Relaxed structures from a DFT study of La on Ta's site at the top of the slip by 1/2[1-11] on (110) in Ta (Im-3m)

They can include metastable forms and reference structures, such as a clean host or a free molecule. Learned potentials proposed many of the starting structures, and made any amorphous part.

A guest at one site (LaTa107), relaxed in r2SCAN with the slip held:
108
Lattice="7.6326 -5.3971 0 1.9081 10.7941 0 -1.4311 0 21.1746" pbc="T T T"
Ta 5.721 -4.046 1.076
Ta 1.912 -1.351 1.079
Ta 4.772 -1.347 1.082
Ta 7.632 -1.347 1.085
Ta 0.948 1.345 1.082
Ta 3.814 1.346 1.082
Ta 6.68 1.354 1.082
Ta 2.861 4.045 1.082
Ta 5.724 4.047 1.078
Ta 8.589 4.051 1.08
Ta 1.912 6.747 1.084
Ta 4.772 6.744 1.082
Ta 3.816 -2.699 3.422
Ta 6.676 -2.698 3.415
Ta -0.001 0.001 3.425
Ta 2.865 -0.006 3.416
Ta 5.724 0 3.419
Ta 1.91 2.692 3.408
Ta 4.771 2.698 3.419
Ta 7.631 2.705 3.407
Ta 0.954 5.397 3.422
Ta 3.816 5.396 3.419
Ta 6.675 5.403 3.411
Ta 2.866 8.096 3.412
Ta 5.698 -4.026 5.732
Ta 1.932 -1.369 5.731
Ta 7.634 -1.354 5.732
Ta 4.775 -1.345 5.743
Ta 3.818 1.339 5.73
Ta 0.972 1.357 5.7
Ta 6.678 1.361 5.722
Ta 2.864 4.033 5.724
Ta 8.568 4.044 5.695
Ta 5.724 4.058 5.726
Ta 1.907 6.748 5.729
Ta 4.766 6.742 5.74
Ta 3.818 -2.699 8.092
Ta 6.673 -2.515 8.088
Ta 2.929 0.002 8.105
Ta 5.727 0.073 8.094
Ta 1.934 2.748 8.095
Ta 4.768 2.704 8.079
Ta 7.601 2.654 8.089
Ta 3.813 5.33 8.091
Ta 0.951 5.4 8.089
Ta 6.615 5.396 8.105
Ta 2.868 7.906 8.08
La 0.007 -0.014 8.206
Ta 5.262 -2.718 10.576
Ta 4.311 -0.012 10.597
Ta 7.158 -0.009 10.586
Ta 0.492 2.733 10.61
Ta 3.354 2.698 10.588
Ta 6.191 2.691 10.586
Ta 2.387 5.401 10.584
Ta 5.231 5.404 10.593
Ta 1.413 8.062 10.605
Ta 4.274 8.119 10.573
Ta 1.485 0.018 10.692
Ta 8.053 5.391 10.69
Ta 6.201 -1.354 12.937
Ta 3.336 -1.347 12.928
Ta 5.251 1.348 12.936
Ta 1.431 4.055 12.944
Ta 4.289 4.051 12.935
Ta 0.479 6.741 12.943
Ta 6.206 6.744 12.927
Ta 3.34 6.754 12.935
Ta -0.476 1.346 12.959
Ta 2.393 1.356 12.957
Ta 7.146 4.039 12.955
Ta 2.383 9.444 12.957
Ta 5.241 -2.698 15.253
Ta 1.429 -0.001 15.271
Ta 4.296 0 15.254
Ta 7.157 0.001 15.254
Ta 0.469 2.7 15.258
Ta 3.339 2.7 15.252
Ta 6.202 2.696 15.254
Ta 2.386 5.396 15.253
Ta 5.247 5.398 15.251
Ta 8.11 5.398 15.268
Ta 1.438 8.095 15.261
Ta 4.297 8.096 15.253
Ta 3.341 -1.349 17.592
Ta 6.2 -1.349 17.59
Ta -0.476 1.35 17.6
Ta 2.385 1.351 17.595
Ta 5.246 1.35 17.59
Ta 1.427 4.047 17.593
Ta 4.294 4.048 17.591
Ta 7.157 4.048 17.592
Ta 0.476 6.745 17.596
Ta 3.339 6.744 17.59
Ta 6.201 6.745 17.591
Ta 2.387 9.445 17.602
Ta 5.246 -2.696 19.924
Ta 1.433 0.002 19.925
Ta 4.296 0.002 19.926
Ta 7.158 0.001 19.925
Ta 0.476 2.701 19.927
Ta 3.339 2.697 19.923
Ta 6.202 2.699 19.919
Ta 2.386 5.394 19.927
Ta 5.245 5.396 19.922
Ta 8.107 5.398 19.926
Ta 1.431 8.093 19.926
Ta 4.293 8.095 19.922

A guest at one site (LaTa107), relaxed in r2SCAN with the slip held:
108
Lattice="7.6326 -5.3971 0 1.9081 10.7941 0 -1.4311 0 21.1746" pbc="T T T"
Ta 5.716 -4.045 1.065
Ta 1.911 -1.357 1.067
Ta 4.771 -1.349 1.076
Ta 7.63 -1.344 1.068
Ta 0.954 1.349 1.076
Ta 3.826 1.348 1.067
Ta 6.682 1.351 1.075
Ta 5.724 4.049 1.081
Ta 8.581 4.044 1.063
Ta 2.867 4.053 1.063
Ta 1.907 6.746 1.083
Ta 4.768 6.743 1.076
Ta -0.028 -0.04 3.348
Ta 1.939 2.738 3.349
Ta 3.809 -2.71 3.419
Ta 6.656 -2.679 3.39
Ta 2.889 -0.019 3.39
Ta 5.733 0.011 3.42
Ta 4.769 2.696 3.419
Ta 7.625 2.695 3.418
Ta 0.954 5.399 3.422
Ta 3.819 5.401 3.419
Ta 6.676 5.399 3.417
Ta 2.862 8.094 3.422
Ta 5.64 -4.043 5.748
Ta 1.943 -1.423 5.75
Ta 3.9 1.346 5.748
La 0.949 1.35 5.692
Ta 5.726 4.047 5.748
Ta 4.77 -1.349 5.75
Ta 7.598 -1.275 5.754
Ta 6.693 1.366 5.757
Ta 8.571 4.025 5.763
Ta 2.879 4.07 5.763
Ta 1.909 6.746 5.755
Ta 4.758 6.729 5.757
Ta 3.817 -2.704 8.109
Ta 6.655 -2.692 8.141
Ta 2.886 -0.008 8.137
Ta 5.724 0.007 8.11
Ta 4.764 2.703 8.111
Ta 7.632 2.694 8.114
Ta 0.949 5.395 8.112
Ta 3.819 5.402 8.115
Ta 6.683 5.393 8.109
Ta 2.868 8.097 8.11
Ta -0.012 -0.035 8.182
Ta 1.919 2.731 8.183
Ta 5.25 -2.694 10.593
Ta 1.425 -0.006 10.611
Ta 4.289 -0.004 10.591
Ta 7.157 0 10.592
Ta 0.483 2.707 10.613
Ta 3.354 2.697 10.615
Ta 6.207 2.697 10.588
Ta 2.38 5.393 10.594
Ta 5.242 5.393 10.589
Ta 8.094 5.4 10.615
Ta 1.436 8.103 10.594
Ta 4.293 8.093 10.59
Ta 3.34 -1.355 12.936
Ta 6.203 -1.345 12.937
Ta 2.385 1.345 12.95
Ta -0.474 1.352 12.949
Ta 5.247 1.352 12.936
Ta 4.291 4.048 12.944
Ta 7.153 4.047 12.942
Ta 1.431 4.05 12.944
Ta 3.338 6.743 12.935
Ta 6.204 6.744 12.936
Ta 0.477 6.75 12.935
Ta 2.384 9.444 12.944
Ta 5.245 -2.696 15.249
Ta 4.294 0.001 15.249
Ta 7.155 0.003 15.249
Ta 4.293 8.092 15.247
Ta 1.432 -0.002 15.254
Ta 0.477 2.701 15.254
Ta 3.341 2.698 15.257
Ta 6.203 2.701 15.253
Ta 2.384 5.396 15.253
Ta 5.247 5.395 15.251
Ta 8.109 5.397 15.252
Ta 1.431 8.094 15.253
Ta 3.339 -1.349 17.583
Ta 6.202 -1.348 17.584
Ta -0.478 1.349 17.584
Ta 2.386 1.347 17.588
Ta 5.247 1.35 17.594
Ta 1.43 4.046 17.59
Ta 4.293 4.047 17.59
Ta 7.157 4.048 17.588
Ta 0.477 6.747 17.591
Ta 3.339 6.746 17.592
Ta 6.2 6.746 17.585
Ta 2.386 9.445 17.586
Ta 5.243 -2.695 19.912
Ta 1.436 -0.003 19.914
Ta 4.292 -0.001 19.922
Ta 7.153 0 19.92
Ta 0.472 2.693 19.915
Ta 3.341 2.696 19.919
Ta 6.207 2.703 19.921
Ta 2.382 5.394 19.921
Ta 5.245 5.399 19.917
Ta 8.113 5.403 19.913
Ta 1.434 8.095 19.919
Ta 4.295 8.096 19.922

A guest at one site (LaTa107), relaxed in r2SCAN with the slip held:
108
Lattice="7.6326 -5.3971 0 1.9081 10.7941 0 -1.4311 0 21.1746" pbc="T T T"
Ta 1.927 -1.366 1.049
Ta 0.985 1.393 1.009
Ta 8.561 4.006 1.01
Ta 5.705 -4.029 1.052
Ta 4.773 -1.341 1.075
Ta 7.63 -1.348 1.081
Ta 3.814 1.349 1.079
Ta 6.67 1.342 1.072
Ta 5.729 4.05 1.078
Ta 2.868 4.055 1.072
Ta 1.909 6.742 1.082
Ta 4.766 6.737 1.075
Ta 3.816 -2.698 3.431
Ta 6.657 -2.62 3.436
La 0.001 -0.003 3.402
Ta 2.934 0.001 3.43
Ta 5.732 0.017 3.432
Ta 1.932 2.728 3.431
Ta 4.771 2.699 3.431
Ta 7.609 2.67 3.432
Ta 0.954 5.398 3.439
Ta 3.808 5.38 3.431
Ta 6.606 5.397 3.435
Ta 2.883 8.016 3.435
Ta 5.704 -4.033 5.787
Ta 1.925 -1.361 5.788
Ta 7.636 -1.355 5.767
Ta 4.776 -1.342 5.761
Ta 3.816 1.344 5.762
Ta 6.674 1.343 5.768
Ta 0.976 1.38 5.822
Ta 8.56 4.017 5.825
Ta 2.872 4.052 5.768
Ta 5.727 4.052 5.761
Ta 4.763 6.741 5.761
Ta 1.907 6.751 5.768
Ta 3.817 -2.7 8.111
Ta 6.674 -2.691 8.119
Ta 0 0.004 8.115
Ta 2.867 -0.013 8.119
Ta 5.727 0.008 8.112
Ta 1.915 2.691 8.124
Ta 4.77 2.694 8.107
Ta 7.625 2.705 8.126
Ta 0.956 5.399 8.106
Ta 3.816 5.388 8.112
Ta 6.672 5.406 8.118
Ta 2.866 8.093 8.119
Ta 5.245 -2.704 10.593
Ta 1.43 0.005 10.594
Ta 4.294 0 10.59
Ta 7.158 -0.003 10.592
Ta 0.473 2.698 10.598
Ta 3.339 2.703 10.593
Ta 6.201 2.695 10.591
Ta 2.384 5.399 10.59
Ta 5.249 5.398 10.591
Ta 8.112 5.393 10.593
Ta 1.436 8.095 10.6
Ta 4.293 8.101 10.594
Ta 3.341 -1.346 12.934
Ta 6.201 -1.348 12.934
Ta 5.248 1.349 12.93
Ta -0.477 1.351 12.933
Ta 2.385 1.352 12.935
Ta 1.428 4.05 12.935
Ta 4.293 4.048 12.931
Ta 7.157 4.045 12.931
Ta 0.476 6.744 12.936
Ta 3.339 6.743 12.933
Ta 6.201 6.746 12.934
Ta 2.387 9.443 12.936
Ta 5.247 -2.697 15.244
Ta 1.43 -0.001 15.243
Ta 4.294 0.002 15.248
Ta 7.157 -0.001 15.248
Ta 0.476 2.698 15.247
Ta 3.339 2.699 15.246
Ta 6.202 2.699 15.245
Ta 5.246 5.397 15.242
Ta 8.108 5.396 15.24
Ta 1.432 8.094 15.246
Ta 4.294 8.095 15.242
Ta 2.386 5.397 15.252
Ta 3.339 -1.351 17.584
Ta 6.201 -1.348 17.583
Ta -0.48 1.344 17.578
Ta 2.386 1.347 17.579
Ta 5.248 1.353 17.586
Ta 1.429 4.045 17.586
Ta 4.291 4.049 17.579
Ta 7.157 4.051 17.577
Ta 0.479 6.746 17.583
Ta 3.342 6.749 17.586
Ta 6.2 6.747 17.578
Ta 2.387 9.444 17.578
Ta 5.245 -2.69 19.905
Ta 1.437 -0.002 19.904
Ta 4.292 0 19.915
Ta 7.155 0 19.923
Ta 0.483 2.708 19.898
Ta 3.34 2.697 19.917
Ta 6.196 2.692 19.9
Ta 2.386 5.395 19.917
Ta 5.241 5.399 19.905
Ta 8.109 5.398 19.912
Ta 1.434 8.089 19.906
Ta 4.294 8.094 19.917

A guest at one site (LaTa107), relaxed in r2SCAN with the slip held:
108
Lattice="7.6326 -5.3971 0 1.9081 10.7941 0 -1.4311 0 21.1746" pbc="T T T"
Ta 4.77 -1.35 1.09
Ta 7.606 -1.267 1.093
Ta 3.897 1.348 1.086
La 0.954 1.35 1.073
Ta 6.688 1.368 1.092
Ta 5.725 4.048 1.089
Ta 8.565 4.018 1.091
Ta 2.884 4.078 1.091
Ta 1.908 6.746 1.09
Ta 4.76 6.728 1.09
Ta 7.553 6.746 1.093
Ta 3.842 9.364 1.089
Ta 3.811 -2.703 3.447
Ta 5.73 0.006 3.447
Ta 4.768 2.695 3.443
Ta 7.626 2.693 3.449
Ta 0.953 5.397 3.442
Ta 3.823 5.404 3.449
Ta 6.68 5.401 3.442
Ta 2.863 8.098 3.442
Ta 6.661 -2.686 3.469
Ta -0.026 -0.036 3.507
Ta 2.881 -0.014 3.467
Ta 1.933 2.732 3.507
Ta 5.719 -4.048 5.773
Ta 1.91 -1.355 5.77
Ta 4.769 -1.348 5.767
Ta 7.628 -1.344 5.77
Ta 0.955 1.349 5.766
Ta 6.676 1.35 5.764
Ta 3.823 1.351 5.773
Ta 5.726 4.048 5.759
Ta 8.583 4.041 5.778
Ta 2.867 4.053 5.775
Ta 1.909 6.745 5.759
Ta 4.772 6.747 5.764
Ta 3.817 -2.695 8.107
Ta 6.678 -2.697 8.11
Ta 0.004 -0.001 8.109
Ta 2.865 -0.001 8.112
Ta 5.722 0.003 8.106
Ta 1.909 2.695 8.109
Ta 4.774 2.702 8.109
Ta 7.635 2.701 8.105
Ta 0.948 5.392 8.107
Ta 3.811 5.392 8.105
Ta 6.678 5.401 8.107
Ta 2.864 8.092 8.106
Ta 5.246 -2.7 10.586
Ta 1.431 0.002 10.587
Ta 4.293 -0.002 10.588
Ta 7.156 -0.002 10.585
Ta 0.478 2.7 10.584
Ta 3.342 2.698 10.587
Ta 6.203 2.699 10.585
Ta 2.384 5.398 10.585
Ta 5.247 5.397 10.584
Ta 8.109 5.397 10.583
Ta 1.431 8.097 10.585
Ta 4.293 8.095 10.585
Ta 3.339 -1.351 12.926
Ta 6.203 -1.349 12.926
Ta 2.387 1.348 12.926
Ta 5.248 1.35 12.932
Ta -0.477 1.35 12.922
Ta 1.432 4.049 12.928
Ta 4.293 4.047 12.928
Ta 7.155 4.047 12.925
Ta 0.477 6.747 12.927
Ta 3.338 6.747 12.93
Ta 6.2 6.745 12.925
Ta 2.384 9.446 12.925
Ta 5.244 -2.696 15.234
Ta 1.433 -0.002 15.234
Ta 4.293 -0.002 15.242
Ta 7.155 0 15.24
Ta 0.472 2.695 15.235
Ta 3.34 2.697 15.239
Ta 6.205 2.701 15.245
Ta 2.384 5.396 15.245
Ta 5.247 5.397 15.239
Ta 8.111 5.401 15.234
Ta 1.433 8.097 15.24
Ta 4.294 8.096 15.242
Ta 3.339 -1.351 17.578
Ta 6.198 -1.344 17.57
Ta -0.477 1.349 17.576
Ta 2.392 1.348 17.568
Ta 5.247 1.35 17.578
Ta 4.293 4.048 17.583
Ta 7.152 4.042 17.565
Ta 1.435 4.055 17.561
Ta 0.476 6.747 17.581
Ta 3.34 6.745 17.578
Ta 6.195 6.748 17.569
Ta 2.388 9.439 17.568
Ta 0.505 2.74 19.847
Ta 8.083 5.36 19.848
Ta 5.226 -2.682 19.891
Ta 1.453 -0.018 19.889
Ta 4.299 0.008 19.915
Ta 7.155 0.001 19.916
Ta 3.337 2.695 19.917
Ta 6.193 2.692 19.911
Ta 2.391 5.403 19.911
Ta 5.25 5.399 19.919
Ta 1.432 8.096 19.918
Ta 4.289 8.085 19.916

A guest at one site (LaTa107), relaxed in r2SCAN with the slip held:
108
Lattice="7.6326 -5.3971 0 1.9081 10.7941 0 -1.4311 0 21.1746" pbc="T T T"
Ta 5.72 -4.055 1.104
Ta 4.79 -1.363 1.125
Ta 7.637 -1.342 1.103
Ta 6.675 1.345 1.101
Ta 0.933 1.365 1.127
Ta 2.862 4.048 1.099
Ta 8.59 4.05 1.1
Ta 5.733 4.054 1.107
Ta 1.904 6.739 1.107
Ta 4.772 6.747 1.099
Ta 1.881 -1.384 1.169
Ta 3.839 1.385 1.169
Ta 6.679 -2.698 3.447
Ta 2.863 0 3.448
Ta 7.631 2.698 3.44
Ta 0.953 5.398 3.444
Ta 3.817 5.398 3.439
Ta 6.679 5.398 3.445
Ta 3.819 -2.704 3.452
Ta -0.006 0 3.453
Ta 5.73 -0.002 3.454
Ta 1.906 2.705 3.453
Ta 4.774 2.706 3.457
Ta 2.859 8.085 3.458
Ta 5.724 -4.047 5.757
Ta 7.632 -1.351 5.757
Ta 1.91 -1.346 5.762
Ta 4.772 -1.349 5.764
Ta 3.816 1.348 5.764
Ta 6.682 1.348 5.761
Ta 0.951 1.35 5.763
Ta 2.861 4.048 5.76
Ta 5.724 4.044 5.757
Ta 8.584 4.048 5.76
Ta 1.909 6.748 5.758
Ta 4.772 6.746 5.758
Ta 3.817 -2.698 8.102
Ta 6.678 -2.698 8.102
Ta 0.001 0.001 8.1
Ta 2.865 -0.001 8.103
Ta 5.726 0.002 8.105
Ta 1.908 2.696 8.104
Ta 4.767 2.699 8.104
Ta 7.633 2.698 8.101
Ta 0.954 5.395 8.099
Ta 3.815 5.397 8.101
Ta 6.677 5.397 8.099
Ta 2.863 8.097 8.1
Ta 5.248 -2.699 10.579
Ta 1.429 0.001 10.577
Ta 4.292 -0.001 10.58
Ta 7.157 0 10.581
Ta 0.476 2.698 10.578
Ta 3.339 2.697 10.58
Ta 6.201 2.699 10.579
Ta 2.387 5.397 10.579
Ta 5.247 5.399 10.581
Ta 8.108 5.395 10.575
Ta 1.435 8.095 10.577
Ta 4.294 8.098 10.576
Ta 3.342 -1.35 12.917
Ta 6.202 -1.35 12.924
Ta -0.479 1.349 12.916
Ta 2.384 1.346 12.918
Ta 5.25 1.349 12.92
Ta 1.43 4.048 12.922
Ta 4.292 4.046 12.923
Ta 7.152 4.049 12.919
Ta 3.341 6.746 12.92
Ta 6.202 6.748 12.924
Ta 0.477 6.75 12.923
Ta 2.386 9.446 12.916
Ta 5.247 -2.699 15.233
Ta 1.43 0 15.232
Ta 4.299 0 15.227
Ta 7.155 -0.001 15.235
Ta 0.474 2.704 15.228
Ta 3.343 2.709 15.222
Ta 6.203 2.699 15.24
Ta 2.385 5.397 15.242
Ta 5.248 5.396 15.237
Ta 8.104 5.399 15.226
Ta 1.427 8.088 15.223
Ta 4.296 8.089 15.227
Ta 2.412 1.384 17.511
Ta 2.363 9.409 17.512
Ta 3.361 -1.365 17.553
Ta 6.206 -1.342 17.577
Ta 5.244 1.347 17.58
Ta -0.496 1.363 17.555
Ta 1.429 4.048 17.581
Ta 4.297 4.056 17.574
Ta 7.159 4.052 17.579
Ta 0.468 6.74 17.573
Ta 3.339 6.746 17.581
Ta 6.197 6.739 17.577
Ta 5.247 -2.699 19.927
La 1.431 0 19.927
Ta 4.375 0.001 19.926
Ta 7.166 0.018 19.927
Ta 3.357 2.727 19.927
Ta 6.201 2.699 19.927
Ta 0.448 2.778 19.928
Ta 2.385 5.397 19.927
Ta 5.237 5.379 19.928
Ta 8.028 5.396 19.929
Ta 4.322 8.016 19.927
Ta 1.413 8.067 19.927
